Relaxed structures from a DFT study of one W atom on free-standing graphene with a Stone-Wales defect

They can include metastable forms and reference structures, such as a clean host or a free molecule. Learned potentials proposed many of the starting structures, and made any amorphous part.

A slab (C72W), relaxed in r2SCAN+rVV10:
73
Lattice="14.7285 0 0 -7.3642 12.7552 0 0 0 14" pbc="T T F"
C 0.346 0.615 6.03
C 7.003 12.144 6.036
C 11.763 1.71 6.544
C -4.402 11.043 6.544
C 11.753 0.277 6.588
C -0.384 1.789 6.649
C 10.506 2.436 6.642
C 13 2.436 6.585
C -5.638 10.318 6.591
C -3.146 10.318 6.642
C -4.392 12.476 6.587
C 9.242 0.332 6.743
C 1.735 0.56 6.656
C 9.257 1.747 6.71
C 10.478 3.862 6.71
C 11.695 4.583 6.742
C -4.336 8.172 6.744
C -3.119 8.892 6.712
C -1.898 11.007 6.711
C 7.746 10.971 6.664
C 5.622 12.191 6.656
C -1.882 12.422 6.742
C 4.232 0.386 6.761
C 6.741 0.355 6.791
C 8.015 2.462 6.823
C -1.784 3.86 6.76
C 9.238 4.58 6.823
C -3.066 6.017 6.791
C 10.425 6.737 6.792
C -1.879 8.174 6.825
C 9.144 8.895 6.765
C -0.656 10.292 6.825
C 0.619 12.399 6.792
C 3.128 12.368 6.763
C 6.775 1.77 6.865
C 8.009 3.878 6.906
C 9.218 6 6.866
C -1.858 6.754 6.866
C -0.649 8.877 6.908
C 0.584 10.985 6.867
C 4.311 1.798 6.998
C 5.548 2.48 7.017
C -0.602 4.636 6.998
C -0.629 6.047 7.018
C 7.988 6.708 7.019
C 7.961 8.12 7.002
C 1.811 10.274 7.02
C 3.048 10.956 7.002
C 1.905 1.908 7.096
C 0.698 2.609 7.083
C 6.78 4.587 7.091
C 0.579 8.167 7.093
C 6.663 10.149 7.103
C 5.453 10.844 7.091
C 3.127 2.54 7.21
C 5.55 3.892 7.167
C 0.634 3.981 7.208
C 6.767 6 7.168
C 0.593 6.755 7.17
C 6.726 8.775 7.215
C 1.809 8.862 7.17
C 4.232 10.213 7.212
C 3.098 3.94 7.348
C 4.326 4.614 7.319
C 1.861 4.655 7.35
C 1.83 6.056 7.321
C 5.529 6.699 7.32
C 3.033 8.139 7.322
C 4.299 6.019 7.367
C 3.06 6.735 7.369
C 5.499 8.099 7.351
C 4.261 8.813 7.352
W -7.317 12.734 7.97

A slab (C72W), relaxed in r2SCAN+rVV10:
73
Lattice="14.7285 0 0 -7.3642 12.7552 0 0 0 14" pbc="T T F"
C 7.09 12.283 6.048
C 6.627 10.075 6.072
C 5.41 10.778 6.072
C 6.692 8.697 6.207
C 4.184 10.145 6.207
C 7.746 10.937 6.152
C 5.596 12.177 6.152
C 11.754 0.28 6.321
C 5.467 8.038 6.329
C 7.951 8.078 6.313
C 4.225 8.755 6.329
C 9.144 8.874 6.348
C -5.637 10.321 6.321
C 3.018 10.926 6.312
C 3.111 12.357 6.347
C 9.238 0.315 6.504
C 9.222 5.974 6.549
C 5.509 6.66 6.541
C 7.983 6.674 6.461
C 3.011 8.102 6.541
C -4.348 8.159 6.504
C 1.786 10.252 6.461
C 0.561 10.975 6.549
C 9.267 1.726 6.582
C 11.782 1.684 6.564
C 10.524 2.408 6.604
C 9.251 4.554 6.621
C 6.757 5.972 6.565
C 10.423 6.717 6.571
C 1.791 8.839 6.564
C -3.141 8.89 6.582
C -3.179 10.32 6.604
C -0.683 10.29 6.62
C -4.435 11.047 6.564
C 0.604 12.386 6.571
C 6.732 0.342 6.699
C 8.024 2.441 6.677
C 10.49 3.839 6.659
C 8.016 3.854 6.669
C 6.781 4.566 6.709
C 11.702 4.565 6.737
C -3.072 6.002 6.699
C -1.9 8.171 6.677
C 0.562 8.157 6.708
C -0.673 8.87 6.668
C -1.922 11.006 6.658
C -1.9 12.418 6.737
C 6.778 1.756 6.76
C 13.029 2.396 6.829
C 4.289 6.002 6.759
C -1.87 6.749 6.761
C 3.052 6.716 6.758
C -4.441 12.483 6.829
C 4.221 0.383 6.885
C 5.56 2.472 6.911
C -1.781 3.848 6.885
C 5.555 3.885 6.877
C -0.641 6.053 6.912
C 0.585 6.754 6.877
C 0.267 0.464 6.952
C 4.318 1.793 7.035
C -0.609 4.637 7.035
C 4.327 4.617 6.957
C 1.833 6.057 6.957
C 1.758 0.559 7.062
C -0.397 1.803 7.062
C 3.147 2.558 7.228
C 0.64 4.006 7.228
C 3.112 3.962 7.17
C 1.873 4.678 7.17
C 1.928 1.915 7.292
C 0.693 2.629 7.292
W 6.681 11.574 7.953

A slab (C72W), relaxed in r2SCAN+rVV10:
73
Lattice="14.7285 0 0 -7.3642 12.7552 0 0 0 14" pbc="T T F"
C 0.234 0.455 6.045
C 1.914 1.96 6.085
C 0.696 2.663 6.085
C 1.727 0.559 6.154
C -0.423 1.801 6.154
C 3.139 2.592 6.232
C 0.631 4.039 6.232
C 4.304 1.81 6.333
C 12.959 2.416 6.324
C -0.628 4.658 6.333
C -4.431 12.456 6.323
C 4.212 0.379 6.357
C -1.821 3.862 6.357
C 3.097 3.981 6.366
C 1.855 4.698 6.367
C 5.537 2.484 6.486
C 11.67 4.577 6.513
C -0.661 6.062 6.486
C -1.915 12.421 6.513
C 6.719 0.349 6.582
C 11.757 1.689 6.565
C 6.762 1.761 6.566
C 8.006 2.446 6.635
C 10.501 2.416 6.609
C 10.463 3.846 6.59
C 5.531 3.896 6.598
C 4.31 4.633 6.582
C -3.101 6.019 6.582
C 1.813 6.075 6.582
C -1.9 6.762 6.566
C 0.565 6.763 6.598
C -1.928 8.182 6.635
C -3.202 10.328 6.609
C -1.944 11.01 6.59
C -4.46 11.052 6.565
C 9.223 0.317 6.744
C 9.245 1.73 6.666
C 7.995 3.865 6.687
C 6.761 4.579 6.737
C 9.222 4.565 6.69
C 10.394 6.734 6.708
C -4.38 8.171 6.744
C 0.541 8.169 6.737
C -3.168 8.897 6.666
C -0.694 8.882 6.687
C -0.701 10.294 6.69
C 0.591 12.393 6.708
C 11.764 0.253 6.83
C 4.27 6.018 6.801
C 9.192 5.987 6.774
C 3.033 6.732 6.801
C -5.706 10.34 6.83
C 0.545 10.979 6.773
C 6.738 5.981 6.905
C 7.964 6.684 6.929
C 1.767 8.851 6.905
C 9.103 8.888 6.891
C 1.763 10.264 6.929
C 7.055 12.271 6.946
C 3.102 12.353 6.89
C 5.489 6.678 6.991
C 2.995 8.118 6.991
C 7.931 8.099 7.048
C 3.005 10.944 7.047
C 7.72 10.933 7.061
C 5.565 12.177 7.061
C 5.45 8.059 7.196
C 6.683 8.731 7.244
C 4.211 8.774 7.196
C 4.176 10.179 7.244
C 6.631 10.109 7.299
C 5.395 10.822 7.299
W 0.639 1.156 7.955

A slab (C72W, net moment 2 μB), relaxed in r2SCAN+rVV10:
73
Lattice="14.7285 0 0 -7.3642 12.7552 0 0 0 14" pbc="T T F"
C 0.986 0.163 5.9
C 7.702 11.801 5.906
C 1.912 0.574 6.962
C 7.821 10.813 6.99
C -5.59 10.267 7.327
C -4.367 11.028 7.348
C -4.318 12.467 7.305
C 1.878 1.889 7.517
C -3.129 10.314 7.544
C 11.678 0.345 7.646
C 4.271 0.391 7.567
C -0.573 1.802 7.623
C 11.673 1.768 7.645
C 12.908 2.476 7.632
C -3.113 8.893 7.644
C 9.164 8.868 7.599
C 6.672 10.192 7.564
C -1.889 11.011 7.636
C 5.521 12.357 7.646
C 6.731 0.373 7.745
C 9.199 0.362 7.746
C 4.296 1.808 7.729
C 9.207 1.778 7.749
C 10.443 2.478 7.715
C 0.62 2.555 7.662
C -1.842 3.905 7.716
C 11.654 4.614 7.741
C -4.331 8.168 7.675
C 5.466 10.948 7.703
C -1.871 12.428 7.655
C 3.065 12.405 7.733
C 6.747 1.787 7.802
C 3.086 2.537 7.803
C 7.978 2.488 7.814
C 10.432 3.9 7.75
C -0.631 4.638 7.823
C 9.203 4.608 7.822
C -3.087 6.039 7.766
C 9.194 6.025 7.823
C 10.411 6.747 7.762
C -1.871 6.763 7.794
C 7.951 8.138 7.772
C -1.881 8.182 7.753
C -0.653 8.885 7.805
C -0.659 10.301 7.752
C 0.576 11.001 7.799
C 0.595 12.416 7.764
C 5.521 2.499 7.851
C 7.975 3.903 7.871
C 0.605 3.955 7.854
C -0.642 6.056 7.866
C 7.965 6.731 7.883
C 0.583 6.76 7.947
C 0.576 8.176 7.918
C 6.715 8.822 7.854
C 1.802 10.291 7.884
C 4.246 10.262 7.896
C 3.036 10.99 7.851
C 3.065 3.934 7.994
C 5.518 3.911 7.979
C 1.83 4.644 7.977
C 6.748 4.612 7.969
C 6.74 6.027 8
C 1.817 6.054 8.023
C 5.494 8.141 8.037
C 3.034 8.162 8.043
C 1.805 8.877 7.961
C 4.261 8.856 8.016
W -7.207 12.671 7.972
C 4.291 4.626 8.053
C 4.278 6.038 8.1
C 3.045 6.75 8.081
C 5.507 6.732 8.077

A slab (C72W, net moment 2 μB), relaxed in r2SCAN+rVV10:
73
Lattice="14.7285 0 0 -7.3642 12.7552 0 0 0 14" pbc="T T F"
C 0.372 0.237 5.512
C 1.418 0.342 6.241
W 7.12 12.474 7.401
C 1.877 0.438 7.591
C -0.571 1.71 8.015
C 1.861 1.859 7.987
C -4.307 12.394 8.02
C 0.625 2.5 8.094
C 4.268 0.35 8.167
C 4.288 1.781 8.181
C 12.91 2.415 8.212
C 3.069 2.518 8.163
C -4.328 11.002 8.209
C 11.645 1.754 8.316
C 5.502 2.477 8.304
C -1.843 3.852 8.289
C 0.604 3.905 8.267
C 3.058 3.92 8.321
C -0.631 4.594 8.313
C 1.824 4.612 8.342
C 11.654 4.575 8.343
C -5.565 10.282 8.349
C -3.104 10.278 8.318
C -1.879 10.98 8.343
C -1.877 12.396 8.313
C 6.714 0.35 8.374
C 9.157 0.345 8.449
C 11.595 0.34 8.423
C 6.73 1.764 8.359
C 9.182 1.762 8.41
C 7.958 2.471 8.392
C 10.421 2.465 8.362
C 5.504 3.899 8.369
C 7.96 3.89 8.392
C 10.418 3.881 8.355
C 4.283 4.614 8.393
C 6.731 4.601 8.405
C 9.187 4.594 8.388
C -3.086 6.001 8.372
C -0.642 6.009 8.382
C 1.813 6.024 8.423
C 6.729 6.016 8.437
C 9.184 6.013 8.403
C -1.87 6.721 8.389
C 0.584 6.724 8.426
C 7.957 6.723 8.433
C 10.412 6.72 8.388
C -4.324 8.141 8.384
C -1.877 8.142 8.403
C 7.95 8.141 8.441
C 6.715 8.835 8.445
C -3.101 8.857 8.376
C -0.651 8.851 8.427
C 9.176 8.858 8.406
C -0.653 10.266 8.415
C 5.455 10.965 8.431
C 7.94 10.963 8.426
C 0.57 12.392 8.433
C 5.412 12.379 8.395
C 4.273 6.024 8.45
C 3.039 6.726 8.464
C 5.498 6.724 8.458
C 0.577 8.14 8.454
C 3.03 8.137 8.488
C 5.488 8.134 8.461
C 1.8 8.847 8.48
C 4.255 8.839 8.475
C 4.238 10.248 8.45
C 6.716 10.248 8.461
C 1.794 10.263 8.481
C 0.571 10.974 8.452
C 3.017 10.97 8.481
C 3.009 12.388 8.482

A slab (C72W), relaxed in r2SCAN+rVV10:
73
Lattice="14.7285 0 0 -7.3642 12.7552 0 0 0 14" pbc="T T F"
W 13.767 0.554 5.798
C 7.694 11.774 5.946
C 0.961 0.179 6.143
C 7.869 10.69 6.824
C 1.995 0.571 6.974
C -0.579 1.958 7.115
C 5.401 12.29 7.136
C -5.574 10.218 7.221
C -4.339 11.008 7.27
C -4.277 12.459 7.278
C 11.619 0.33 7.421
C 1.901 1.895 7.45
C 12.886 2.544 7.409
C 6.679 10.142 7.351
C 5.463 10.902 7.417
C 11.661 1.776 7.455
C 0.643 2.578 7.479
C 4.287 0.379 7.647
C 9.174 8.85 7.625
C -3.122 10.306 7.563
C 10.432 2.483 7.67
C -1.859 3.941 7.682
C -3.106 8.884 7.706
C -1.882 11.003 7.706
C -1.862 12.417 7.75
C 3.033 12.398 7.676
C 9.182 0.36 7.777
C 4.293 1.795 7.833
C 9.2 1.778 7.776
C 3.081 2.537 7.841
C 0.61 3.944 7.83
C 10.424 3.9 7.779
C -0.631 4.643 7.828
C 11.642 4.629 7.786
C 7.955 8.13 7.803
C -4.324 8.162 7.751
C -1.878 8.179 7.844
C 6.712 8.81 7.786
C -0.654 10.294 7.839
C 4.263 10.253 7.782
C 3.039 10.985 7.806
C 0.59 12.411 7.848
C 6.73 0.366 7.855
C 6.743 1.78 7.925
C 7.975 2.485 7.908
C 9.197 4.606 7.911
C -3.091 6.045 7.861
C 9.193 6.023 7.926
C -0.64 6.053 7.945
C 10.41 6.747 7.863
C -1.87 6.761 7.891
C -0.648 8.881 7.896
C 1.81 10.287 7.927
C 0.581 10.997 7.878
C 5.516 2.49 7.983
C 7.971 3.9 7.974
C 1.828 4.638 8.041
C 7.964 6.727 7.971
C 0.586 6.758 8.045
C 5.494 8.136 8.025
C 0.58 8.173 8.014
C 1.81 8.874 8.029
C 4.267 8.851 7.995
C 3.061 3.931 8.063
C 5.514 3.905 8.105
C 6.743 4.608 8.088
C 1.816 6.048 8.122
C 6.739 6.023 8.096
C 5.507 6.731 8.15
C 3.039 8.161 8.1
C 4.287 4.621 8.165
C 4.278 6.035 8.202
C 3.046 6.747 8.176

A slab (C72W, net moment 2 μB), relaxed in r2SCAN+rVV10:
73
Lattice="14.7285 0 0 -7.3642 12.7552 0 0 0 14" pbc="T T F"
W 13.196 0.259 5.881
C 0.721 2.663 6.737
C 1.943 1.957 6.753
C 3.168 2.592 6.764
C 0.654 4.032 6.777
C 3.133 3.994 6.801
C 1.889 4.709 6.81
C 4.335 1.818 6.978
C 4.35 4.644 7.033
C -0.599 4.672 7.007
C 1.844 6.087 7.042
C 1.774 0.614 7.082
C -0.365 1.819 7.079
C 5.577 2.492 7.095
C 5.572 3.907 7.129
C -0.633 6.08 7.121
C 0.595 6.781 7.14
C 4.235 0.407 7.155
C -1.771 3.896 7.203
C 6.746 0.362 7.324
C 0.338 0.55 7.34
C 6.795 1.771 7.256
C 13.034 2.449 7.331
C 6.797 4.583 7.332
C 11.713 4.597 7.343
C 4.306 6.025 7.267
C 3.065 6.742 7.266
C -1.868 6.777 7.291
C 0.569 8.181 7.328
C -1.892 12.441 7.298
C -4.431 12.51 7.256
C 9.284 1.741 7.449
C 8.047 2.453 7.352
C 8.033 3.871 7.378
C 10.504 3.862 7.425
C -3.065 6.036 7.369
C -1.903 8.2 7.372
C -0.67 8.897 7.373
C -0.683 10.31 7.422
C -1.925 11.029 7.392
C 9.256 0.32 7.507
C 11.809 1.728 7.523
C 10.539 2.436 7.467
C 9.26 4.573 7.45
C 6.767 5.983 7.51
C 9.228 5.995 7.529
C 5.517 6.672 7.539
C 10.426 6.745 7.504
C 3.023 8.118 7.525
C -3.143 8.915 7.477
C 1.797 8.856 7.49
C -3.187 10.35 7.458
C 0.57 10.991 7.485
C -4.445 11.079 7.496
C 0.617 12.401 7.452
C 11.808 0.262 7.633
C 7.991 6.683 7.63
C -4.352 8.183 7.566
C 1.789 10.267 7.588
C 3.115 12.343 7.64
C 9.132 8.888 7.728
C -5.679 10.345 7.734
C 3.027 10.941 7.735
C 5.469 8.039 7.814
C 7.955 8.088 7.801
C 4.233 8.757 7.798
C 4.204 10.155 7.929
C 7.082 12.222 7.88
C 6.695 8.7 7.971
C 7.732 10.911 7.956
C 5.632 12.156 7.969
C 6.636 10.066 8.119
C 5.413 10.766 8.104

A slab (C72W), relaxed in r2SCAN+rVV10:
73
Lattice="14.7285 0 0 -7.3642 12.7552 0 0 0 14" pbc="T T F"
C 4.289 4.618 5.842
C 4.277 6.03 5.799
C 3.044 6.742 5.829
C 5.506 6.726 5.846
C 5.516 3.902 5.902
C 6.745 4.605 5.918
C 1.816 6.043 5.896
C 6.739 6.021 5.906
C 3.036 8.155 5.901
C 5.519 2.488 6.031
C 3.064 3.929 5.958
C 7.972 3.896 6.038
C 1.831 4.633 5.988
C 7.966 6.726 6.036
C 0.585 6.751 5.976
C 5.49 8.13 5.966
C 0.578 8.166 6.004
C 4.263 8.846 5.995
C 1.807 8.867 5.98
C 6.744 1.776 6.089
C 7.975 2.482 6.106
C 9.199 4.601 6.107
C -0.64 6.045 6.08
C 9.194 6.021 6.091
C -1.87 6.754 6.136
C -0.65 8.875 6.124
C 1.806 10.281 6.085
C 0.577 10.992 6.138
C 6.726 0.362 6.161
C 9.179 0.354 6.242
C 4.298 1.794 6.193
C 9.2 1.774 6.244
C 3.089 2.538 6.195
C 0.615 3.936 6.204
C 10.424 3.894 6.243
C -0.63 4.633 6.197
C 11.643 4.623 6.24
C -3.09 6.038 6.168
C 10.41 6.743 6.162
C 7.955 8.13 6.199
C -1.879 8.174 6.18
C 6.707 8.804 6.203
C 4.259 10.248 6.211
C -0.658 10.289 6.181
C 3.033 10.978 6.204
C 0.587 12.406 6.17
C -1.857 3.933 6.338
C -4.324 8.158 6.272
C -3.107 8.881 6.318
C -1.884 10.999 6.318
C -1.866 12.415 6.27
C 3.026 12.391 6.343
C 4.284 0.379 6.379
C 10.431 2.477 6.352
C 9.174 8.849 6.383
C -3.124 10.303 6.462
C 11.615 0.322 6.598
C 11.663 1.766 6.557
C 1.917 1.902 6.614
C 12.889 2.53 6.595
C 0.655 2.573 6.555
C 6.672 10.137 6.621
C 5.46 10.895 6.562
C -4.341 11.006 6.75
C -5.574 10.226 6.77
C -4.282 12.464 6.767
C -0.575 1.94 6.877
C 5.394 12.278 6.881
C 2.014 0.587 7.115
C 7.861 10.712 7.118
C 0.96 0.209 7.95
C 7.661 11.816 7.951
W 13.737 0.57 8.201

A slab (C72W), relaxed in r2SCAN+rVV10:
73
Lattice="14.7285 0 0 -7.3642 12.7552 0 0 0 14" pbc="T T F"
C 9.132 0.343 5.927
C 6.702 0.351 5.944
C 6.732 1.774 5.874
C 5.528 2.499 5.905
C 7.95 2.49 5.898
C 5.519 3.922 5.874
C 6.743 4.631 5.903
C 4.277 6.052 5.933
C 5.504 6.753 5.935
C 4.245 8.85 5.946
C 1.768 10.252 5.948
C 2.997 10.962 5.918
C 0.548 12.386 5.921
C 9.155 1.77 5.972
C 7.965 3.912 5.959
C 4.297 4.647 5.954
C 6.737 6.047 5.984
C 3.03 6.731 6.016
C 3.015 8.141 5.967
C 5.487 8.159 5.996
C 1.778 8.837 6.022
C 4.236 10.26 5.969
C 0.543 10.966 5.993
C 2.969 12.376 5.969
C 11.551 0.317 6.134
C 4.332 1.796 6.13
C 9.185 4.615 6.138
C -1.877 12.401 6.143
C 10.359 2.478 6.17
C 3.1 3.961 6.202
C 1.813 6.022 6.228
C 9.179 6.032 6.246
C 7.956 6.751 6.174
C 0.559 8.129 6.196
C 6.701 8.854 6.235
C -0.682 10.263 6.166
C 5.451 10.957 6.227
C 4.299 0.379 6.309
C 11.564 1.759 6.318
C 3.185 2.573 6.343
C 10.403 3.891 6.259
C 0.577 6.714 6.335
C 7.939 8.161 6.344
C -0.667 8.844 6.272
C -1.901 10.985 6.282
C 5.376 12.35 6.323
C 1.851 4.621 6.42
C 10.399 6.733 6.406
C -1.887 8.138 6.42
C 11.643 4.576 6.452
C -3.099 6.005 6.463
C -0.636 5.986 6.524
C -1.871 6.71 6.483
C -4.345 8.161 6.504
C -3.117 8.864 6.5
C 6.659 10.231 6.5
C -3.133 10.294 6.517
C 9.148 8.885 6.562
C 12.752 2.415 6.731
C -1.86 3.839 6.672
C -0.61 4.566 6.751
C -5.611 10.304 6.841
C -4.351 11.02 6.766
C -4.249 12.466 6.761
C 2.133 1.954 6.95
C 0.679 3.918 6.871
C 7.79 10.894 7.061
C 2.123 0.586 7.196
C 0.938 2.606 7.376
W 13.188 0.779 7.842
C 7.452 12.057 7.812
C 0.927 0.381 7.925
C 0.229 1.646 8.126

A slab (C72W, net moment 2 μB), relaxed in r2SCAN+rVV10:
73
Lattice="14.7285 0 0 -7.3642 12.7552 0 0 0 14" pbc="T T F"
C 9.138 0.349 5.893
C 11.576 0.328 5.885
C 9.163 1.767 5.929
C 7.95 2.484 5.94
C 6.736 4.624 5.95
C 5.495 6.751 5.941
C 5.479 8.158 5.937
C 4.24 8.853 5.91
C 1.768 10.261 5.949
C 4.228 10.268 5.889
C 2.995 10.969 5.862
C 2.992 12.385 5.854
C 5.43 12.394 5.941
C 6.701 0.356 6.026
C 6.728 1.775 5.97
C 11.61 1.764 6.023
C 5.517 2.498 6.018
C 10.395 2.476 6.016
C 5.508 3.918 5.967
C 7.959 3.908 5.977
C 4.289 4.646 6.042
C 6.729 6.041 5.986
C 4.27 6.053 5.984
C 3.028 6.738 6.041
C 3.013 8.147 5.969
C 1.777 8.848 6.029
C 0.543 10.974 6.022
C 5.447 10.983 5.988
C 0.551 12.396 5.962
C 10.414 3.887 6.144
C 9.185 4.611 6.094
C 7.951 6.746 6.13
C 6.703 8.862 6.093
C 4.314 1.802 6.223
C 12.859 2.386 6.249
C 1.807 6.034 6.243
C 9.177 6.024 6.198
C 0.557 8.141 6.197
C 7.934 8.159 6.248
C -0.679 10.27 6.191
C 6.662 10.256 6.221
C -1.884 12.405 6.215
W -0.315 0.859 6.345
C 3.087 3.964 6.271
C 11.651 4.561 6.324
C 0.573 6.724 6.318
C 10.403 6.724 6.34
C -0.668 8.852 6.267
C -1.904 10.99 6.313
C 4.278 0.375 6.387
C 3.153 2.574 6.368
C -1.847 3.804 6.443
C -3.097 5.995 6.38
C -1.877 6.714 6.408
C -4.342 8.149 6.437
C -1.891 8.139 6.381
C 1.835 4.638 6.454
C -0.642 5.993 6.451
C -3.121 8.862 6.457
C 9.15 8.875 6.473
C -3.137 10.293 6.504
C -0.62 4.571 6.626
C -5.609 10.275 6.741
C -4.36 11.014 6.74
C 0.644 3.947 6.836
C 7.797 10.909 6.819
C -4.272 12.451 6.78
C 2.05 1.95 6.905
C 2.057 0.581 7.216
C 0.85 2.599 7.324
C 7.464 12.055 7.542
C 0.89 0.373 8.023
C 0.13 1.635 8.146

A slab (C72W, net moment 4 μB), relaxed in r2SCAN+rVV10:
73
Lattice="14.7285 0 0 -7.3642 12.7552 0 0 0 14" pbc="T T F"
C 7.344 12.322 5.512
C 7.778 11.36 6.235
W 0.121 0.349 7.405
C 7.923 10.906 7.583
C 6.684 10.207 7.975
C -5.523 10.282 8.01
C 5.597 12.389 8.016
C 5.511 10.958 8.086
C 11.727 0.361 8.22
C 7.965 8.144 8.171
C 6.718 8.831 8.151
C 9.194 8.877 8.156
C -4.329 10.996 8.205
C 11.667 1.786 8.326
C 7.969 6.745 8.302
C 5.498 8.14 8.312
C -4.31 8.176 8.304
C -3.085 8.886 8.335
C 4.281 8.862 8.335
C -3.09 10.298 8.314
C 4.284 10.273 8.261
C 3.07 10.998 8.314
C 3.106 12.419 8.297
C 1.839 0.39 8.432
C 4.28 0.373 8.417
C 6.75 0.371 8.404
C 9.229 0.368 8.358
C 6.749 1.789 8.422
C 9.212 1.786 8.373
C -0.651 1.872 8.406
C 0.596 2.542 8.441
C 7.979 2.495 8.406
C 10.439 2.491 8.376
C 12.867 2.536 8.432
C 7.974 3.91 8.407
C 10.429 3.916 8.42
C 6.745 4.619 8.418
C 9.203 4.621 8.402
C 6.739 6.032 8.373
C 9.201 6.039 8.36
C -3.083 6.059 8.431
C 5.51 6.733 8.392
C -1.855 6.767 8.447
C 10.418 6.759 8.37
C -1.853 8.181 8.408
C 0.603 8.179 8.45
C 3.054 8.166 8.418
C -0.627 8.886 8.423
C 1.833 8.881 8.423
C -0.626 10.303 8.404
C 1.839 10.3 8.383
C -1.857 11.006 8.379
C 0.609 11.008 8.396
C -4.324 12.427 8.353
C -1.848 12.423 8.394
C 0.623 12.421 8.386
C 1.847 1.808 8.471
C 4.288 1.792 8.456
C 3.07 2.516 8.458
C 5.52 2.496 8.451
C -1.86 3.949 8.488
C 3.063 3.928 8.472
C 5.518 3.913 8.453
C 0.607 3.954 8.456
C 1.837 4.645 8.481
C 4.29 4.625 8.469
C 11.643 4.646 8.454
C -0.628 4.651 8.484
C 4.284 6.036 8.453
C -0.627 6.064 8.479
C 1.832 6.056 8.488
C 0.602 6.767 8.477
C 3.058 6.753 8.463

A slab (C72W, net moment 2 μB), relaxed in r2SCAN+rVV10:
73
Lattice="14.7285 0 0 -7.3642 12.7552 0 0 0 14" pbc="T T F"
W 13.742 1.187 5.887
C 5.416 10.791 6.738
C 5.47 8.037 6.783
C 6.702 8.707 6.755
C 4.228 8.757 6.792
C 6.639 10.086 6.752
C 4.197 10.165 6.769
C 5.515 6.657 7.008
C 3.012 8.105 7.017
C 7.955 8.083 6.97
C 3.016 10.929 7.001
C 6.764 5.967 7.109
C 7.992 6.67 7.083
C 1.786 8.84 7.12
C 1.779 10.255 7.109
C 7.717 10.903 7.087
C 5.604 12.152 7.086
C 4.295 6.003 7.235
C 9.225 5.976 7.248
C 3.055 6.72 7.234
C 9.127 8.875 7.153
C 3.102 12.332 7.202
C 11.757 0.233 7.333
C 9.237 0.303 7.341
C 6.79 4.568 7.313
C 9.26 4.551 7.344
C 10.421 6.723 7.318
C -4.359 8.165 7.294
C 0.561 8.162 7.307
C -5.688 10.328 7.258
C 0.558 10.975 7.284
C 7.054 12.178 7.348
C 9.269 1.718 7.423
C 8.031 2.44 7.443
C 10.495 3.835 7.445
C 8.025 3.853 7.367
C -3.07 6.011 7.445
C -1.908 8.182 7.412
C -3.152 8.898 7.388
C -0.679 8.878 7.36
C -0.692 10.294 7.365
C 0.602 12.382 7.366
C 6.734 0.344 7.5
C 11.768 1.655 7.525
C 6.784 1.757 7.521
C 10.522 2.401 7.466
C 5.563 3.894 7.488
C 4.341 4.631 7.511
C 11.712 4.57 7.503
C 1.842 6.068 7.495
C -1.873 6.757 7.473
C 0.59 6.761 7.465
C -3.196 10.331 7.457
C -1.931 11.011 7.475
C -4.456 11.056 7.499
C 13.039 2.389 7.634
C 5.569 2.484 7.616
C -1.77 3.877 7.635
C -0.635 6.063 7.57
C -1.901 12.423 7.564
C 4.231 0.393 7.726
C -0.6 4.654 7.722
C -4.437 12.491 7.737
C 4.334 1.813 7.791
C 3.133 3.99 7.789
C 1.894 4.701 7.772
C 0.319 0.501 7.89
C 0.669 4.028 7.912
C 1.778 0.595 7.96
C -0.35 1.791 7.972
C 3.175 2.6 7.956
C 1.963 1.968 8.113
C 0.745 2.677 8.098

A slab (C72W), relaxed in r2SCAN+rVV10:
73
Lattice="14.7285 0 0 -7.3642 12.7552 0 0 0 14" pbc="T T F"
W 6.694 11.617 6.044
C 1.935 1.948 6.704
C 0.7 2.661 6.704
C 3.154 2.59 6.755
C 0.646 4.038 6.756
C 3.119 3.995 6.799
C 1.88 4.71 6.799
C 1.766 0.592 6.943
C -0.39 1.837 6.943
C 4.325 1.826 6.951
C -0.602 4.67 6.952
C 4.335 4.651 7.001
C 1.84 6.091 7.001
C 4.228 0.416 7.11
C 0.275 0.499 7.058
C 5.567 2.506 7.067
C -1.773 3.881 7.11
C 5.563 3.918 7.088
C -0.634 6.086 7.067
C 0.592 6.788 7.088
C 6.785 1.79 7.223
C 13.036 2.43 7.173
C 4.297 6.038 7.188
C -1.862 6.783 7.224
C 3.06 6.752 7.188
C -4.434 12.516 7.173
C 6.739 0.376 7.29
C 8.031 2.475 7.307
C 8.024 3.887 7.308
C 10.498 3.873 7.333
C 6.789 4.6 7.256
C 11.71 4.599 7.256
C -3.064 6.036 7.291
C -1.892 8.204 7.308
C 0.569 8.191 7.256
C -0.665 8.904 7.308
C -1.915 11.04 7.332
C -1.893 12.452 7.255
C 11.789 1.717 7.436
C 9.274 1.76 7.408
C 10.531 2.442 7.391
C 9.258 4.588 7.362
C 6.765 6.006 7.394
C 9.23 6.008 7.431
C 5.517 6.695 7.407
C 10.431 6.75 7.416
C 3.02 8.137 7.407
C -3.133 8.923 7.408
C 1.799 8.873 7.393
C -0.676 10.323 7.361
C -3.171 10.353 7.391
C 0.568 11.009 7.429
C -4.427 11.08 7.436
C 0.611 12.42 7.415
C 9.245 0.349 7.484
C 7.991 6.707 7.508
C -4.34 8.193 7.485
C 1.793 10.285 7.507
C 5.475 8.072 7.623
C 4.233 8.789 7.623
C 9.151 8.907 7.641
C 3.118 12.39 7.639
C 11.761 0.313 7.675
C 7.958 8.111 7.662
C -5.629 10.353 7.676
C 3.025 10.959 7.661
C 6.698 8.73 7.761
C 4.191 10.177 7.76
C 7.752 10.968 7.845
C 5.603 12.209 7.844
C 6.633 10.106 7.911
C 5.416 10.809 7.91
C 7.096 12.313 7.956
